Relaxed structures from a DFT study of Se on P's site at the coherent twin boundary on (111) in InP (F-43m); a rotation twin

They can include metastable forms, forms that only their symmetry keeps from distorting, and reference structures, such as a clean host or a free molecule. Many lattices were held, and may come from another functional. Learned potentials proposed many of the starting structures, and made any amorphous part.

A periodic cell with the fault and a point defect at one site (120 In, 119 P and 1 Se atoms, charge +1), relaxed in r2SCAN:
240
Lattice="12.6145 -7.283 0 0 14.566 0 0 0 34.3467" pbc="T T T"
P 6.307 -3.642 2.559
P 10.508 -3.639 2.559
P -0.001 0 2.563
P 4.206 0 2.563
P 8.41 0 2.559
P 2.102 3.643 2.563
P 6.311 3.644 2.559
P 10.512 3.641 2.559
P -0.001 7.283 2.559
P 4.205 7.283 2.559
P 8.409 7.284 2.559
P 2.102 10.92 2.559
In 12.609 -4.852 3.399
In 6.31 -1.215 3.408
In 10.512 -1.212 3.41
In 4.211 2.431 3.399
In 8.411 2.427 3.41
In 12.613 2.427 3.41
In 2.102 6.073 3.408
In 6.307 6.071 3.41
In 10.509 6.068 3.408
In 4.207 9.71 3.41
In 8.408 9.71 3.41
In 2.102 13.346 3.399
P 8.407 -4.854 5.99
P 12.594 -4.843 5.991
P 6.313 -1.217 5.99
P 10.509 -1.212 5.99
P 4.226 2.44 5.991
P 8.412 2.429 5.99
P 2.103 6.075 5.989
P 6.31 6.071 5.99
P 10.506 6.066 5.989
P 0 9.708 5.99
P 4.205 9.707 5.99
P 2.102 13.328 5.991
In 2.103 1.214 6.692
In 4.219 -2.435 6.845
In 6.321 1.205 6.845
In 12.6 4.848 6.845
In 0.001 4.872 6.845
In 4.205 4.871 6.845
In 10.499 8.488 6.845
In 8.414 -2.43 6.855
In 10.512 1.214 6.851
In 8.406 4.853 6.855
In 2.102 8.501 6.855
In 6.308 8.497 6.851
P 4.226 -2.435 9.431
P 8.412 -2.43 9.439
Se 2.102 1.213 9.442
P 6.323 1.198 9.431
P 10.511 1.214 9.435
P 12.592 4.848 9.431
P 0.005 4.877 9.431
P 4.199 4.877 9.431
P 8.406 4.853 9.439
P 2.102 8.5 9.439
P 6.307 8.496 9.435
P 10.495 8.481 9.432
In 6.319 -1.222 10.321
In 10.503 -1.205 10.307
In 8.421 2.43 10.307
In 12.61 2.415 10.307
In 2.102 6.083 10.321
In 6.315 6.077 10.307
In 10.499 6.062 10.321
In 4.208 9.698 10.307
In 8.397 9.713 10.308
In 12.481 -4.779 10.356
In 4.338 2.504 10.357
In 2.102 13.196 10.357
P 2.102 -1.211 12.9
P 6.316 -1.219 12.885
P 10.515 -1.214 12.877
P 0.003 2.425 12.899
P 4.201 2.425 12.899
P 8.408 2.425 12.877
P 12.613 2.429 12.877
P 2.102 6.079 12.885
P 6.305 6.068 12.877
P 10.504 6.064 12.885
P 4.206 9.712 12.877
P 8.411 9.708 12.877
In 8.416 0.001 13.748
In 12.61 0.004 13.748
In 10.509 3.635 13.748
In 4.209 7.287 13.748
In 8.403 7.283 13.748
In 6.309 10.918 13.748
In 10.502 -3.636 13.753
In 4.221 -0.01 13.751
In 6.317 3.647 13.754
In 2.102 3.66 13.751
In 12.598 7.273 13.751
In 2.102 10.912 13.754
P 6.309 -3.643 16.315
P 10.513 -3.642 16.318
P 0 -0.001 16.316
P 4.206 -0.001 16.316
P 8.412 -0.001 16.315
P 2.103 3.641 16.316
P 6.307 3.641 16.318
P 10.511 3.64 16.315
P 0 7.284 16.315
P 4.206 7.284 16.315
P 8.408 7.282 16.315
P 2.103 10.924 16.318
In 4.207 -2.43 17.179
In 8.409 -2.428 17.179
In 2.103 1.213 17.177
In 6.31 1.212 17.179
In 10.512 1.213 17.18
In 0 4.857 17.179
In 4.205 4.857 17.179
In 8.41 4.855 17.179
In 12.612 4.853 17.178
In 2.103 8.495 17.179
In 6.307 8.496 17.18
In 10.51 8.495 17.179
P 10.513 -6.07 19.747
P 4.206 -2.428 19.747
P 8.41 -2.428 19.748
P 2.103 1.213 19.746
P 6.308 1.213 19.747
P 10.513 1.213 19.749
P 0.001 4.855 19.747
P 4.205 4.855 19.747
P 8.41 4.855 19.748
P 2.103 8.496 19.748
P 6.308 8.496 19.749
P 0 12.138 19.747
In 8.41 -4.856 20.607
In 2.103 -1.214 20.606
In 6.308 -1.214 20.607
In 10.512 -1.214 20.608
In 0.001 2.427 20.606
In 4.205 2.427 20.606
In 8.41 2.427 20.607
In 2.103 6.069 20.608
In 6.308 6.069 20.607
In 10.512 6.069 20.607
In 0.001 9.71 20.607
In 4.205 9.71 20.607
P 8.41 -4.855 23.178
P 2.103 -1.214 23.177
P 6.308 -1.214 23.178
P 10.513 -1.214 23.178
P 0.001 2.427 23.177
P 4.205 2.427 23.177
P 8.41 2.427 23.178
P 2.103 6.069 23.178
P 6.308 6.069 23.178
P 10.513 6.069 23.178
P 0.001 9.71 23.178
P 4.205 9.71 23.178
In 6.308 -3.642 24.039
In 10.513 -3.642 24.039
In 0.001 0 24.039
In 4.205 0 24.039
In 8.41 0 24.039
In 2.103 3.641 24.039
In 6.307 3.641 24.039
In 10.513 3.641 24.039
In 0 7.283 24.039
In 4.205 7.283 24.039
In 8.41 7.283 24.039
In 2.103 10.924 24.039
P 6.308 -3.642 26.619
P 10.513 -3.642 26.619
P 0 0 26.619
P 4.205 0 26.618
P 8.41 0 26.619
P 2.103 3.642 26.618
P 6.307 3.641 26.619
P 10.512 3.641 26.619
P 0 7.283 26.619
P 4.205 7.283 26.619
P 8.41 7.283 26.619
P 2.103 10.925 26.619
In 8.41 -4.855 27.472
In 2.103 -1.213 27.472
In 6.308 -1.214 27.472
In 10.513 -1.214 27.472
In 0.001 2.428 27.472
In 4.205 2.428 27.472
In 8.41 2.428 27.472
In 2.103 6.069 27.472
In 6.307 6.069 27.472
In 10.512 6.069 27.472
In 0 9.711 27.472
In 4.205 9.711 27.472
P 8.41 -4.855 30.047
P 2.102 -1.213 30.047
P 6.307 -1.214 30.047
P 10.512 -1.214 30.047
P 0 2.428 30.047
P 4.205 2.428 30.047
P 8.409 2.428 30.047
P 2.102 6.069 30.047
P 6.307 6.069 30.047
P 10.512 6.069 30.047
P 0 9.711 30.047
P 4.205 9.711 30.047
In 10.512 -6.069 30.899
In 4.205 -2.427 30.899
In 8.41 -2.427 30.898
In 2.103 1.214 30.899
In 6.307 1.214 30.899
In 10.512 1.214 30.898
In 0 4.855 30.899
In 4.204 4.856 30.899
In 8.41 4.856 30.898
In 2.102 8.497 30.898
In 6.307 8.497 30.898
In 0 12.139 30.898
P 10.512 -6.069 33.477
P 4.205 -2.427 33.477
P 8.41 -2.427 33.476
P 2.102 1.214 33.478
P 6.307 1.214 33.477
P 10.512 1.214 33.476
P 0 4.855 33.477
P 4.204 4.856 33.477
P 8.41 4.856 33.476
P 2.102 8.497 33.476
P 6.307 8.497 33.476
P 0 12.139 33.477
In 6.308 -3.642 34.326
In 10.512 -3.641 34.325
In 0 0 34.326
In 4.205 0 34.327
In 8.41 0 34.326
In 2.102 3.642 34.327
In 6.308 3.642 34.324
In 10.512 3.641 34.326
In 0 7.284 34.326
In 4.205 7.284 34.326
In 8.409 7.283 34.326
In 2.103 10.924 34.325

A periodic cell with the fault and a point defect at one site (120 In, 119 P and 1 Se atoms, charge +1), relaxed in r2SCAN:
240
Lattice="12.6145 -7.283 0 0 14.566 0 0 0 34.3467" pbc="T T T"
P 10.511 -3.641 2.559
P 4.205 -0.025 2.557
P 8.418 -0.005 2.557
P 10.514 3.642 2.559
P 2.083 3.653 2.557
P 6.329 3.653 2.557
P -0.001 7.284 2.559
P 4.205 7.292 2.557
P 8.411 7.284 2.559
P 12.607 7.278 2.556
P 2.103 10.923 2.559
P 6.308 10.923 2.559
In 4.206 2.427 3.251
In 8.41 -4.855 3.416
In 12.603 -4.867 3.408
In 6.325 -1.22 3.409
In 10.52 -1.218 3.421
In 8.423 2.415 3.409
In 2.107 6.086 3.409
In 6.303 6.086 3.409
In 10.506 6.065 3.42
In 0.001 9.711 3.416
In 4.205 9.719 3.421
In 2.085 13.347 3.409
P 8.411 -4.855 5.992
P 12.599 -4.84 5.988
P 6.303 -1.236 5.989
P 10.51 -1.213 5.998
Se 4.206 2.427 5.996
P 8.427 2.443 5.989
P 2.082 6.076 5.989
P 6.329 6.076 5.989
P 10.515 6.071 5.997
P 0 9.711 5.992
P 4.205 9.707 5.998
P 2.108 13.33 5.988
In 8.419 -2.437 6.871
In 12.603 -2.421 6.886
In 1.97 1.136 6.919
In 6.44 1.137 6.919
In 10.525 1.21 6.871
In 12.606 4.847 6.871
In 8.423 4.863 6.886
In 4.206 5.011 6.921
In 2.099 8.509 6.871
In 6.312 8.509 6.871
In 10.501 8.494 6.871
In 4.206 12.123 6.886
P 10.512 -6.07 9.447
P 8.411 -2.429 9.447
P 10.514 1.214 9.447
P 2.103 8.498 9.447
P 6.308 8.498 9.447
P 0 12.138 9.447
P 12.613 -2.427 9.457
P 2.098 1.211 9.468
P 6.312 1.211 9.468
P 4.205 4.86 9.47
P 8.412 4.856 9.456
P 4.205 12.136 9.457
In 8.41 -4.856 10.313
In 12.601 -4.85 10.322
In 6.31 -1.228 10.323
In 10.508 -1.212 10.316
In 4.205 2.426 10.312
In 8.424 2.432 10.322
In 2.091 6.078 10.323
In 6.319 6.078 10.322
In 10.517 6.071 10.316
In 0.001 9.711 10.313
In 4.205 9.706 10.316
In 2.101 13.338 10.323
P 8.41 -4.855 12.88
P 12.613 -4.857 12.886
P 6.31 -1.214 12.887
P 10.513 -1.214 12.882
P 4.205 2.427 12.876
P 8.412 2.426 12.886
P 2.103 6.071 12.887
P 6.307 6.071 12.886
P 10.512 6.069 12.882
P 0 9.711 12.88
P 4.205 9.712 12.882
P 2.101 13.352 12.887
In 10.51 -3.641 13.746
In 4.205 -0.002 13.743
In 8.413 -0.001 13.748
In 2.101 3.642 13.743
In 6.309 3.642 13.742
In 10.515 3.642 13.746
In -0.001 7.285 13.746
In 4.205 7.286 13.748
In 8.411 7.285 13.746
In 12.612 7.282 13.748
In 2.102 10.922 13.746
In 6.308 10.922 13.746
P 6.308 -3.641 16.315
P 10.512 -3.642 16.315
P 0 0 16.316
P 4.205 0.002 16.312
P 8.41 0 16.316
P 2.104 3.641 16.311
P 6.306 3.641 16.311
P 10.512 3.641 16.314
P 0.001 7.284 16.314
P 4.205 7.284 16.316
P 8.409 7.284 16.314
P 2.102 10.925 16.315
In 10.512 -6.069 17.175
In 4.205 -2.427 17.173
In 8.41 -2.428 17.175
In 2.102 1.214 17.173
In 6.308 1.214 17.173
In 10.513 1.214 17.175
In 0.001 4.855 17.172
In 4.205 4.856 17.173
In 8.409 4.855 17.172
In 2.102 8.498 17.175
In 6.308 8.498 17.175
In 0 12.138 17.175
P 10.512 -6.069 19.745
P 4.205 -2.426 19.744
P 8.41 -2.427 19.746
P 2.103 1.214 19.744
P 6.307 1.214 19.744
P 10.512 1.214 19.745
P 0.001 4.855 19.743
P 4.205 4.855 19.744
P 8.408 4.855 19.743
P 2.102 8.497 19.745
P 6.307 8.497 19.745
P 0 12.139 19.745
In 8.409 -4.855 20.602
In 2.102 -1.214 20.601
In 6.307 -1.213 20.601
In 10.513 -1.214 20.601
In 0 2.428 20.601
In 4.204 2.428 20.602
In 8.409 2.428 20.601
In 2.102 6.069 20.601
In 6.307 6.069 20.601
In 10.511 6.069 20.601
In 0 9.711 20.602
In 4.205 9.712 20.601
P 8.409 -4.855 23.174
P 2.102 -1.213 23.174
P 6.307 -1.213 23.174
P 10.512 -1.214 23.174
P 0 2.428 23.174
P 4.204 2.428 23.175
P 8.409 2.428 23.174
P 2.102 6.069 23.174
P 6.307 6.069 23.174
P 10.511 6.069 23.174
P 0 9.711 23.174
P 4.204 9.712 23.174
In 6.307 -3.641 24.033
In 10.512 -3.641 24.032
In -0.001 0 24.032
In 4.204 0 24.033
In 8.409 0 24.032
In 2.102 3.642 24.033
In 6.307 3.642 24.033
In 10.511 3.642 24.032
In 0 7.283 24.032
In 4.204 7.284 24.032
In 8.409 7.283 24.032
In 2.102 10.925 24.032
P 6.307 -3.641 26.614
P 10.512 -3.641 26.614
P 0 0 26.614
P 4.205 0.001 26.616
P 8.409 0 26.614
P 2.102 3.642 26.615
P 6.307 3.642 26.615
P 10.511 3.642 26.614
P 0 7.283 26.614
P 4.205 7.283 26.614
P 8.409 7.283 26.614
P 2.102 10.925 26.614
In 8.409 -4.855 27.464
In 2.102 -1.213 27.465
In 6.307 -1.213 27.465
In 10.512 -1.213 27.464
In 0 2.428 27.465
In 4.205 2.428 27.466
In 8.41 2.428 27.465
In 2.103 6.07 27.465
In 6.307 6.07 27.465
In 10.512 6.07 27.464
In 0 9.711 27.464
In 4.205 9.711 27.464
P 8.409 -4.855 30.042
P 2.102 -1.214 30.043
P 6.307 -1.213 30.044
P 10.511 -1.213 30.042
P -0.001 2.428 30.043
P 4.204 2.428 30.045
P 8.41 2.428 30.043
P 2.102 6.069 30.043
P 6.307 6.07 30.043
P 10.512 6.07 30.042
P 0 9.711 30.042
P 4.204 9.71 30.042
In 10.511 -6.069 30.892
In 4.205 -2.428 30.89
In 8.41 -2.428 30.893
In 2.102 1.214 30.892
In 6.308 1.214 30.893
In 10.513 1.214 30.892
In -0.001 4.856 30.89
In 4.205 4.856 30.893
In 8.41 4.856 30.891
In 2.102 8.498 30.892
In 6.307 8.498 30.892
In -0.001 12.138 30.892
P 10.511 -6.068 33.473
P 8.41 -2.428 33.473
P 12.61 -2.425 33.472
P 2.101 1.214 33.476
P 6.308 1.213 33.476
P 10.513 1.214 33.473
P 4.205 4.857 33.476
P 8.415 4.858 33.472
P 2.102 8.497 33.473
P 6.308 8.497 33.473
P 0 12.137 33.473
P 4.205 12.133 33.472
In 6.309 -3.642 34.324
In 10.511 -3.642 34.325
In 4.205 -0.007 34.31
In 8.413 -0.002 34.321
In 2.096 3.645 34.311
In 6.313 3.645 34.311
In 10.514 3.64 34.324
In 0 7.285 34.325
In 4.205 7.287 34.321
In 8.41 7.285 34.325
In 12.611 7.281 34.319
In 2.101 10.924 34.325

A periodic cell with the fault and a point defect at one site (120 In, 119 P and 1 Se atoms, charge +1), relaxed in r2SCAN:
240
Lattice="12.6145 -7.283 0 0 14.566 0 0 0 34.3467" pbc="T T T"
P 6.308 -3.643 2.562
P 10.513 -3.642 2.562
P 0.001 -0.001 2.562
P 4.206 0 2.565
P 8.411 -0.001 2.562
P 2.104 3.64 2.565
P 6.308 3.641 2.565
P 10.514 3.641 2.562
P 0.001 7.283 2.562
P 4.206 7.282 2.562
P 8.411 7.283 2.562
P 2.103 10.923 2.563
In 8.411 -4.856 3.413
In 2.103 -1.215 3.411
In 6.309 -1.215 3.411
In 10.513 -1.214 3.412
In 0 2.427 3.411
In 4.206 2.427 3.416
In 8.412 2.427 3.411
In 2.103 6.069 3.411
In 6.309 6.069 3.411
In 10.514 6.069 3.412
In 0.001 9.71 3.413
In 4.206 9.71 3.412
P 8.411 -4.856 5.993
P 12.612 -4.855 5.991
P 6.309 -1.218 5.992
P 10.512 -1.214 5.992
P 4.206 2.427 6.001
P 8.414 2.428 5.992
P 2.101 6.071 5.992
P 6.311 6.071 5.992
P 10.514 6.069 5.991
P 0.001 9.71 5.993
P 4.206 9.709 5.991
P 2.103 13.348 5.992
In 8.413 -2.43 6.848
In 2.097 1.209 6.836
In 6.315 1.21 6.836
In 10.516 1.212 6.847
In 0 4.856 6.843
In 4.206 4.862 6.836
In 8.413 4.856 6.843
In 2.103 8.498 6.847
In 6.309 8.499 6.847
In 10.511 8.495 6.847
In -0.001 12.136 6.847
In 4.206 12.135 6.843
P 10.511 -6.07 9.435
P 8.411 -2.429 9.435
P 12.606 -2.424 9.431
P 2.081 1.201 9.434
P 6.33 1.201 9.435
P 10.514 1.213 9.435
P 4.205 4.88 9.434
P 8.418 4.86 9.431
P 2.102 8.498 9.435
P 6.308 8.498 9.435
P -0.001 12.137 9.435
P 4.205 12.128 9.432
In 4.205 2.427 10.123
In 8.41 -4.856 10.289
In 12.602 -4.843 10.284
In 6.303 -1.232 10.283
In 10.506 -1.21 10.294
In 8.423 2.44 10.283
In 2.085 6.074 10.282
In 6.325 6.073 10.283
In 10.519 6.072 10.294
In 0 9.71 10.289
In 4.205 9.702 10.294
In 2.107 13.334 10.283
P 8.41 -4.855 12.866
P 12.598 -4.869 12.863
P 6.327 -1.221 12.862
P 10.514 -1.215 12.87
Se 4.205 2.428 12.869
P 8.426 2.414 12.862
P 2.106 6.09 12.862
P 6.303 6.091 12.862
P 10.509 6.068 12.871
P 0 9.711 12.866
P 4.205 9.714 12.87
P 2.082 13.345 12.863
In 10.5 -3.638 13.741
In 12.605 0.009 13.74
In 10.524 3.645 13.741
In 8.418 7.292 13.741
In 2.099 10.912 13.741
In 6.31 10.912 13.74
In 4.204 -0.153 13.79
In 8.421 -0.007 13.751
In 1.971 3.717 13.79
In 6.441 3.719 13.79
In 4.204 7.296 13.751
In 12.602 7.276 13.752
P 6.308 -3.639 16.31
P 10.513 -3.644 16.31
P 4.205 0.004 16.333
P 8.418 -0.005 16.316
P 2.106 3.639 16.333
P 6.304 3.639 16.333
P 10.511 3.639 16.311
P 0.002 7.283 16.31
P 4.205 7.293 16.316
P 8.407 7.283 16.311
P 12.606 7.278 16.317
P 2.101 10.927 16.31
In 8.411 -2.433 17.181
In 12.604 -2.422 17.186
In 2.086 1.204 17.185
In 6.324 1.204 17.184
In 10.518 1.214 17.181
In 12.612 4.85 17.181
In 4.205 4.874 17.184
In 8.42 4.861 17.187
In 2.099 8.501 17.18
In 6.311 8.502 17.181
In 10.506 8.498 17.181
In 4.205 12.127 17.187
P 10.511 -6.07 19.748
P 8.41 -2.429 19.748
P 2.102 1.213 19.749
P 6.308 1.213 19.749
P 10.513 1.213 19.748
P 4.205 4.856 19.749
P 2.102 8.498 19.748
P 6.308 8.498 19.748
P -0.001 12.137 19.748
P 4.205 -2.428 19.751
P 0 4.855 19.751
P 8.409 4.855 19.751
In 8.41 -4.856 20.613
In 12.612 -4.856 20.611
In 6.309 -1.215 20.611
In 10.511 -1.214 20.612
In 4.205 2.427 20.61
In 8.412 2.426 20.611
In 2.102 6.071 20.611
In 6.307 6.072 20.611
In 10.513 6.069 20.612
In 0 9.71 20.613
In 4.204 9.709 20.612
In 2.1 13.35 20.612
P 8.409 -4.856 23.18
P 2.102 -1.214 23.179
P 6.307 -1.214 23.179
P 10.512 -1.214 23.179
P 0 2.427 23.179
P 4.204 2.427 23.177
P 8.41 2.427 23.179
P 2.102 6.069 23.179
P 6.307 6.069 23.179
P 10.512 6.069 23.18
P 0 9.71 23.18
P 4.204 9.71 23.179
In 6.307 -3.642 24.043
In 10.512 -3.642 24.044
In -0.001 0 24.044
In 4.204 0 24.043
In 8.409 -0.001 24.045
In 2.102 3.641 24.043
In 6.307 3.641 24.042
In 10.512 3.641 24.044
In 0 7.282 24.043
In 4.204 7.283 24.044
In 8.409 7.282 24.044
In 2.102 10.924 24.044
P 6.307 -3.642 26.621
P 10.512 -3.642 26.621
P 0 0 26.621
P 4.205 0 26.62
P 8.41 0 26.622
P 2.103 3.641 26.62
P 6.307 3.641 26.62
P 10.512 3.641 26.621
P 0 7.283 26.621
P 4.205 7.283 26.621
P 8.409 7.283 26.621
P 2.102 10.924 26.621
In 8.41 -4.855 27.477
In 2.103 -1.214 27.477
In 6.307 -1.214 27.477
In 10.513 -1.214 27.477
In 0 2.427 27.477
In 4.205 2.428 27.476
In 8.409 2.428 27.477
In 2.102 6.069 27.477
In 6.307 6.069 27.477
In 10.512 6.069 27.477
In 0 9.71 27.477
In 4.205 9.711 27.477
P 8.41 -4.856 30.049
P 2.103 -1.214 30.049
P 6.307 -1.214 30.049
P 10.513 -1.214 30.05
P 0.001 2.427 30.049
P 4.205 2.427 30.049
P 8.41 2.427 30.049
P 2.103 6.069 30.049
P 6.307 6.069 30.049
P 10.512 6.069 30.05
P 0 9.71 30.049
P 4.205 9.711 30.05
In 10.512 -6.069 30.903
In 4.205 -2.427 30.904
In 8.41 -2.428 30.903
In 2.103 1.214 30.904
In 6.307 1.214 30.904
In 10.512 1.214 30.903
In 0.001 4.855 30.904
In 4.205 4.855 30.904
In 8.41 4.855 30.904
In 2.103 8.497 30.903
In 6.308 8.496 30.903
In 0 12.138 30.903
P 10.513 -6.069 33.479
P 4.205 -2.427 33.48
P 8.41 -2.428 33.479
P 2.103 1.213 33.48
P 6.308 1.213 33.48
P 10.513 1.213 33.479
P 0.001 4.854 33.48
P 4.205 4.855 33.48
P 8.41 4.855 33.48
P 2.103 8.496 33.479
P 6.308 8.496 33.479
P 0.001 12.138 33.479
In 6.308 -3.642 34.331
In 10.513 -3.642 34.331
In 0.001 0 34.33
In 4.206 0 34.333
In 8.41 0 34.331
In 2.104 3.641 34.333
In 6.307 3.641 34.332
In 10.513 3.641 34.331
In 0.001 7.283 34.331
In 4.206 7.283 34.331
In 8.41 7.283 34.331
In 2.103 10.924 34.331

A periodic cell with the fault and a point defect at one site (120 In, 119 P and 1 Se atoms, charge +1), relaxed in r2SCAN:
240
Lattice="12.6145 -7.283 0 0 14.566 0 0 0 34.3467" pbc="T T T"
P 10.49 -3.637 2.556
P 4.219 0.01 2.556
P 8.407 -0.003 2.56
P 12.612 -0.006 2.564
P 2.12 3.646 2.556
P 6.307 3.639 2.564
P 10.513 3.617 2.556
P 4.203 7.28 2.56
P 8.391 7.293 2.556
Se 12.612 7.28 2.566
P 2.097 10.899 2.556
P 6.303 10.922 2.564
In 6.317 -1.22 3.434
In 10.507 -1.205 3.434
In 4.213 2.431 3.445
In 8.399 2.416 3.434
In 12.612 2.412 3.445
In 2.104 6.078 3.434
In 6.293 6.063 3.434
In 4.212 9.699 3.434
In 8.397 9.713 3.444
In 12.612 -4.704 3.485
In 10.377 5.989 3.484
In 2.234 13.271 3.484
P 12.612 -4.861 6.026
P 6.304 -1.214 6.003
P 10.509 -1.218 6.003
P 4.21 2.43 6.009
P 8.409 2.426 6.003
P 12.612 2.417 6.009
P 2.101 6.065 6.003
P 6.306 6.068 6.003
P 10.513 6.068 6.025
P 4.201 9.709 6.003
P 8.4 9.713 6.008
P 2.098 13.351 6.026
In 8.406 -2.425 6.877
In 12.613 -2.418 6.884
In 2.117 1.22 6.881
In 6.31 1.21 6.877
In 10.507 1.208 6.877
In 8.398 4.847 6.884
In 12.613 4.835 6.881
In 4.205 4.858 6.877
In 2.104 8.491 6.877
In 6.3 8.494 6.877
In 10.494 8.504 6.881
In 4.213 12.13 6.885
P 10.511 -6.069 9.452
P 4.205 -2.429 9.455
P 8.409 -2.428 9.45
P 2.102 1.214 9.452
P 6.307 1.213 9.451
P 10.511 1.213 9.45
P -0.001 4.856 9.455
P 4.204 4.855 9.45
P 8.408 4.854 9.455
P 2.102 8.496 9.45
P 6.306 8.496 9.45
P -0.001 12.137 9.452
In 8.406 -4.855 10.312
In 2.102 -1.215 10.313
In 6.308 -1.213 10.314
In 10.509 -1.213 10.314
In -0.001 2.428 10.313
In 4.206 2.428 10.313
In 8.409 2.425 10.314
In 2.103 6.07 10.314
In 6.304 6.07 10.314
In 10.51 6.068 10.313
In -0.001 9.708 10.313
In 4.204 9.708 10.314
P 8.411 -4.854 12.88
P 2.103 -1.212 12.88
P 6.308 -1.212 12.882
P 10.513 -1.212 12.882
P 0.001 2.429 12.881
P 4.205 2.429 12.88
P 8.411 2.429 12.882
P 2.103 6.071 12.882
P 6.308 6.071 12.882
P 10.513 6.071 12.881
P 0.001 9.712 12.88
P 4.206 9.712 12.882
In 6.308 -3.64 13.74
In 10.512 -3.64 13.741
In 0.001 0.002 13.741
In 4.206 0.002 13.741
In 8.41 0.002 13.742
In 2.103 3.643 13.741
In 6.308 3.643 13.74
In 10.513 3.643 13.741
In 0.001 7.285 13.74
In 4.205 7.285 13.742
In 8.41 7.285 13.741
In 2.103 10.926 13.741
P 6.31 -3.638 16.311
P 10.514 -3.638 16.311
P 0.002 0.003 16.311
P 4.207 0.004 16.311
P 8.412 0.004 16.312
P 2.105 3.645 16.311
P 6.31 3.645 16.311
P 10.514 3.645 16.311
P 0.002 7.286 16.311
P 4.207 7.287 16.312
P 8.412 7.287 16.311
P 2.105 10.928 16.311
In 10.514 -6.066 17.169
In 4.207 -2.424 17.168
In 8.412 -2.424 17.169
In 2.104 1.217 17.169
In 6.309 1.218 17.169
In 10.515 1.217 17.169
In 0.002 4.859 17.168
In 4.207 4.858 17.169
In 8.412 4.859 17.168
In 2.104 8.5 17.169
In 6.31 8.501 17.169
In 0.002 12.142 17.169
P 10.515 -6.065 19.742
P 4.208 -2.424 19.742
P 8.412 -2.424 19.742
P 2.105 1.218 19.742
P 6.31 1.218 19.742
P 10.515 1.218 19.742
P 0.003 4.859 19.742
P 4.208 4.859 19.742
P 8.413 4.859 19.742
P 2.105 8.501 19.742
P 6.31 8.501 19.742
P 0.003 12.142 19.742
In 8.413 -4.852 20.596
In 2.105 -1.21 20.596
In 6.31 -1.21 20.596
In 10.515 -1.21 20.596
In 0.003 2.432 20.596
In 4.207 2.431 20.596
In 8.413 2.432 20.596
In 2.105 6.073 20.596
In 6.31 6.073 20.596
In 10.515 6.073 20.596
In 0.003 9.715 20.596
In 4.207 9.715 20.596
P 8.412 -4.853 23.171
P 2.105 -1.211 23.171
P 6.31 -1.211 23.171
P 10.515 -1.211 23.171
P 0.003 2.43 23.171
P 4.207 2.43 23.171
P 8.413 2.431 23.171
P 2.105 6.072 23.171
P 6.31 6.072 23.171
P 10.515 6.072 23.171
P 0.003 9.714 23.171
P 4.207 9.714 23.171
In 6.31 -3.639 24.027
In 10.515 -3.639 24.028
In 0.002 0.003 24.028
In 4.207 0.003 24.028
In 8.412 0.003 24.027
In 2.105 3.644 24.028
In 6.31 3.644 24.027
In 10.515 3.644 24.028
In 0.002 7.286 24.027
In 4.207 7.286 24.027
In 8.412 7.286 24.028
In 2.105 10.927 24.028
P 6.308 -3.64 26.612
P 10.514 -3.641 26.612
P 0.002 0.001 26.613
P 4.207 0.001 26.612
P 8.411 0.001 26.611
P 2.104 3.642 26.612
P 6.31 3.643 26.612
P 10.513 3.642 26.612
P 0.002 7.283 26.612
P 4.206 7.284 26.611
P 8.411 7.283 26.612
P 2.104 10.925 26.612
In 8.411 -4.854 27.458
In 2.104 -1.213 27.46
In 6.31 -1.213 27.46
In 10.513 -1.213 27.46
In 0.002 2.428 27.46
In 4.207 2.429 27.459
In 8.411 2.428 27.46
In 2.105 6.07 27.46
In 6.308 6.07 27.46
In 10.514 6.07 27.46
In 0.002 9.711 27.458
In 4.207 9.711 27.46
P 6.308 -1.215 30.04
P 10.511 -1.215 30.04
P 0 2.427 30.042
P 4.209 2.428 30.039
P 8.41 2.425 30.04
P 2.104 6.068 30.04
P 6.306 6.068 30.04
P 10.511 6.067 30.042
P 0 9.704 30.039
P 4.205 9.708 30.04
P 8.406 9.711 30.039
P 2.103 13.35 30.042
In 10.507 -6.068 30.879
In 8.41 -2.428 30.892
In 2.107 1.215 30.879
In 6.309 1.212 30.892
In 10.511 1.212 30.892
In 0 4.857 30.886
In 4.205 4.855 30.892
In 8.407 4.852 30.887
In 2.104 8.495 30.892
In 6.306 8.495 30.892
In 0 12.131 30.879
In 4.208 12.135 30.887
P 8.408 -2.43 33.473
P 2.122 1.223 33.471
P 6.307 1.21 33.473
P 10.509 1.21 33.473
P 8.399 4.847 33.47
P 12.613 4.828 33.471
P -0.001 4.863 33.469
P 4.204 4.853 33.473
P 2.102 8.493 33.473
P 6.305 8.493 33.473
P 10.49 8.506 33.471
P 4.213 12.13 33.469
In -0.001 14.563 34.168
In 10.516 -3.628 34.322
In 4.215 -0.016 34.322
In 8.408 -0.003 34.329
In 6.299 3.634 34.334
In 10.494 3.634 34.322
In 2.096 3.655 34.322
In -0.001 7.288 34.334
In 4.203 7.28 34.329
In 8.397 7.268 34.322
In 2.118 10.918 34.322
In 6.314 10.917 34.334
